Relaxed structures: Fm-3m Au(111) on Pm-3m YAg(110)

10 cells of Au(111) on 4 of YAg(110), with [1-21] along [1-10]; the film is strained by +1.4% and −0.7% in the plane and −0.5% along its normal. The learned potential PET-MAD placed the film on the substrate, for up to three pairs of terminations. DFT then relaxed up to 6 Å on each side of the interface, with the rest of the substrate held and the rest of the film rigid, and the same atoms of each slab alone.

The interface (Ag20Au50Y20), relaxed in r2SCAN+rVV10:
90
Lattice="0 5.1053 0 -14.44 0 0 0 0 35.84" pbc="T T F"
Y -10.829 5.102 6.835
Y -7.219 5.102 6.835
Y -3.609 5.102 6.835
Y 0.001 5.102 6.835
Ag -12.636 2.549 7.051
Ag -9.026 2.549 7.051
Ag -5.416 2.549 7.051
Ag -1.806 2.549 7.051
Ag -12.634 5.102 9.308
Ag -9.024 5.102 9.308
Ag -5.414 5.102 9.308
Ag -1.804 5.102 9.308
Y -10.831 2.548 9.416
Y -7.221 2.548 9.416
Y -3.611 2.548 9.416
Y -0.001 2.548 9.416
Y -10.83 0 11.948
Y -7.22 0 11.948
Y -3.61 0 11.948
Y 0 0 11.948
Ag -12.635 2.553 11.948
Ag -9.025 2.553 11.948
Ag -5.415 2.553 11.948
Ag -1.805 2.553 11.948
Ag -12.683 0 14.514
Y -14.438 2.549 14.5
Y -10.829 2.527 14.453
Y -7.22 2.549 14.499
Y -3.609 2.57 14.454
Ag -8.975 5.105 14.511
Ag -5.461 5.095 14.525
Ag -1.757 5.096 14.527
Y -3.609 0.069 17.027
Ag -12.592 2.498 16.98
Ag -9.061 2.502 16.981
Ag -5.378 2.605 16.969
Ag -1.837 2.601 16.969
Y -10.828 5.021 17.014
Y -14.432 5.103 17.143
Y -7.224 5.104 17.141
Au -5.142 0.98 19.332
Au -2.053 0.955 19.327
Au -10.811 1.716 19.29
Au -3.59 3.363 19.313
Au -12.353 4.132 19.347
Au -9.28 4.152 19.342
Au -13.596 1.462 19.486
Au -8.027 1.484 19.483
Au -6.383 3.646 19.48
Au -0.8 3.619 19.477
Au -3.592 0.373 21.761
Au -0.701 0.448 21.825
Au -12.23 0.528 21.828
Au -9.392 0.533 21.826
Au -6.484 0.454 21.827
Au -10.811 3.11 21.806
Au -5.013 2.938 21.861
Au -2.17 2.935 21.862
Au -13.685 3.07 21.869
Au -7.938 3.076 21.869
Au -12.255 2.178 24.188
Au -9.367 2.178 24.188
Au -6.479 2.178 24.188
Au -3.591 2.178 24.188
Au -0.703 2.178 24.188
Au -13.699 4.731 24.188
Au -10.811 4.731 24.188
Au -7.923 4.731 24.188
Au -5.035 4.731 24.188
Au -2.147 4.731 24.188
Au -13.699 1.317 26.546
Au -10.811 1.317 26.546
Au -7.923 1.317 26.546
Au -5.035 1.317 26.546
Au -2.147 1.317 26.546
Au -12.255 3.87 26.546
Au -9.367 3.87 26.546
Au -6.479 3.87 26.546
Au -3.591 3.87 26.546
Au -0.703 3.87 26.546
Au -12.253 0.463 28.958
Au -9.365 0.463 28.958
Au -6.477 0.463 28.958
Au -3.589 0.463 28.958
Au -0.701 0.463 28.958
Au -13.697 3.016 28.958
Au -10.809 3.016 28.958
Au -7.921 3.016 28.958
Au -5.033 3.016 28.958
Au -2.145 3.016 28.958

The strained slab of Fm-3m Au(111) alone (Au50), relaxed in r2SCAN+rVV10:
50
Lattice="0 5.1053 0 -14.44 0 0 0 0 23.04" pbc="T T F"
Au -13.694 1.307 6.825
Au -10.805 1.307 6.825
Au -7.917 1.306 6.825
Au -5.029 1.307 6.825
Au -2.142 1.307 6.825
Au -12.249 3.859 6.825
Au -9.361 3.859 6.825
Au -6.473 3.859 6.825
Au -3.585 3.86 6.825
Au -0.697 3.859 6.825
Au -12.252 0.446 9.196
Au -9.363 0.445 9.196
Au -6.475 0.446 9.196
Au -3.587 0.446 9.196
Au -0.7 0.446 9.196
Au -13.696 2.999 9.196
Au -10.807 2.998 9.196
Au -7.919 2.998 9.196
Au -5.031 2.998 9.196
Au -2.144 2.999 9.196
Au -12.253 2.139 11.526
Au -9.365 2.139 11.526
Au -6.477 2.139 11.526
Au -3.589 2.139 11.526
Au -0.701 2.139 11.526
Au -13.697 4.692 11.526
Au -10.809 4.692 11.526
Au -7.921 4.692 11.526
Au -5.033 4.692 11.526
Au -2.145 4.692 11.526
Au -13.697 1.278 13.883
Au -10.809 1.278 13.883
Au -7.921 1.278 13.883
Au -5.033 1.278 13.883
Au -2.145 1.278 13.883
Au -12.253 3.831 13.883
Au -9.365 3.831 13.883
Au -6.477 3.831 13.883
Au -3.589 3.831 13.883
Au -0.701 3.831 13.883
Au -12.252 0.424 16.296
Au -9.364 0.424 16.296
Au -6.476 0.424 16.296
Au -3.587 0.424 16.296
Au -0.7 0.424 16.296
Au -13.696 2.977 16.296
Au -10.807 2.977 16.296
Au -7.92 2.977 16.296
Au -5.032 2.977 16.296
Au -2.143 2.977 16.296
